Relaxed point defects in ZnHgAsI (Pmma)

Each is one defect in a periodic cell, named by the atoms that it adds and removes. Nearby atoms may have rearranged, and its site needn't be the most stable one. Unless it was free, the lattice is the bulk crystal's, which may come from another functional.

One interstitial H atom (As12HHg12I12Zn12, charge +1), loosely relaxed in r2SCAN+rVV10:
49
Lattice="0 0 10.1334 10.8874 0 0 0 12.9422 0" pbc="T T T"
Hg 5.465 10.773 0.01
Hg 0.082 10.706 0.066
I 2.727 4.279 0.628
I 2.763 8.601 0.692
I 2.739 12.924 0.693
As 5.661 2.149 2.504
As 10.678 2.101 2.494
As 10.701 6.436 2.486
As 5.687 6.464 2.479
As 5.681 10.778 2.527
Hg 8.167 2.144 2.607
Hg 8.194 6.458 2.606
As 10.7 10.727 2.575
Zn 0.841 4.268 2.744
Hg 8.189 10.754 2.654
Zn 4.637 4.318 2.776
Zn 0.876 8.57 2.833
Zn 4.647 8.615 2.813
Zn 0.845 12.889 2.809
Zn 4.628 12.931 2.814
I 2.734 4.333 4.683
I 2.773 8.631 4.749
I 2.733 0.013 4.762
I 8.162 0.015 5.337
I 8.185 4.292 5.294
I 8.215 8.619 5.346
H 10.727 1.212 6.924
Zn 9.977 4.457 7.208
Hg 2.871 2.215 7.325
Zn 6.351 4.346 7.275
Zn 6.342 8.619 7.273
Zn 10.078 8.597 7.266
Zn 9.754 12.485 7.328
Zn 6.242 12.937 7.259
Hg 2.783 6.466 7.392
Hg 2.813 10.803 7.41
As 5.342 2.181 7.592
As 0.379 2.43 7.637
As 0.281 6.49 7.586
As 5.283 6.476 7.573
As 5.3 10.771 7.619
As 0.323 10.682 7.681
I 8.226 0.023 9.422
I 8.233 4.314 9.38
I 8.209 8.641 9.385
Hg 0.013 2.07 10.122
Hg 5.437 2.159 10.12
Hg 0.06 6.483 10.105
Hg 5.462 6.469 10.095

One interstitial H atom (As12HHg12I12Zn12, charge -1), relaxed in r2SCAN+rVV10:
49
Lattice="0 0 10.1334 10.8874 0 0 0 12.9422 0" pbc="T T T"
Hg 5.446 6.404 -0.001
Hg 10.879 6.754 0
Hg 0.01 10.603 -0.001
I 2.862 8.649 0.539
I 2.689 0.029 0.708
I 2.676 4.345 0.701
As 5.639 2.165 2.522
As 10.656 2.206 2.522
As 5.705 6.444 2.51
As 10.725 6.605 2.519
As 5.71 10.821 2.507
As 10.737 10.756 2.506
Zn 4.679 8.632 2.646
Hg 8.225 10.826 2.645
Hg 8.147 2.181 2.672
Hg 8.215 6.482 2.652
Zn 0.785 0.019 2.797
Zn 4.603 4.328 2.814
Zn 0.779 4.397 2.787
Zn 4.613 12.935 2.816
Zn 0.561 8.678 3.557
I 2.699 0.024 4.73
I 2.69 4.336 4.728
I 3.032 8.633 4.71
H 0.004 8.859 5.07
I 8.191 0.023 5.398
I 8.196 4.335 5.397
I 7.863 8.64 5.417
Zn 10.33 8.639 6.573
Zn 6.279 0.005 7.315
Zn 6.286 4.349 7.315
Zn 10.103 4.365 7.341
Zn 10.11 12.929 7.333
Hg 2.744 2.178 7.455
Hg 2.671 6.479 7.485
Zn 6.215 8.646 7.481
Hg 2.666 10.819 7.477
As 0.234 2.177 7.605
As 5.255 2.18 7.604
As 5.183 6.461 7.622
As 0.16 6.571 7.617
As 0.154 10.722 7.624
As 5.179 10.832 7.617
I 8.204 0.026 9.422
I 8.21 4.342 9.428
I 8.029 8.655 9.593
Hg 0.001 2.183 10.13
Hg 5.444 2.174 10.13
Hg 5.447 10.882 10.129

One interstitial H atom (As12HHg12I12Zn12, atomic moments summing to 0.5 μB), relaxed in r2SCAN+rVV10:
49
Lattice="0 0 10.1334 10.8874 0 0 0 12.9422 0" pbc="T T T"
Hg 5.529 2.15 0.017
Hg 0.049 10.757 0.01
I 2.763 4.302 0.674
I 2.757 8.603 0.688
I 2.76 12.937 0.696
As 5.685 2.146 2.538
As 10.694 2.098 2.5
As 5.694 6.458 2.489
As 10.706 6.452 2.48
As 5.685 10.764 2.488
As 10.709 10.755 2.529
Hg 8.2 6.463 2.618
Hg 8.196 10.729 2.614
Hg 8.191 2.143 2.658
Zn 0.819 4.275 2.759
Zn 4.634 4.31 2.766
Zn 0.867 8.598 2.817
Zn 4.651 8.609 2.797
Zn 0.889 12.902 2.825
Zn 4.654 12.922 2.844
I 2.728 4.328 4.672
I 2.771 8.607 4.729
I 2.761 0.047 4.779
I 7.907 12.834 5.198
I 8.251 4.297 5.346
I 8.196 8.597 5.356
H 10.586 1.084 6.913
Zn 9.77 12.569 7.094
Zn 6.413 4.337 7.313
Zn 10.058 4.421 7.298
Zn 6.307 8.622 7.276
Zn 10.08 8.586 7.291
Zn 6.224 12.912 7.28
Hg 2.789 6.427 7.412
Hg 2.736 10.759 7.396
Hg 2.931 2.469 7.51
As 5.398 2.188 7.628
As 0.287 6.498 7.576
As 5.293 6.453 7.576
As 0.247 10.691 7.632
As 5.23 10.757 7.595
As 0.446 2.435 7.659
I 8.223 12.922 9.345
I 8.182 8.623 9.4
I 8.248 4.344 9.456
Hg 0.026 2.105 10.116
Hg 0.065 6.49 10.095
Hg 5.479 6.464 10.101
Hg 5.434 10.758 10.111
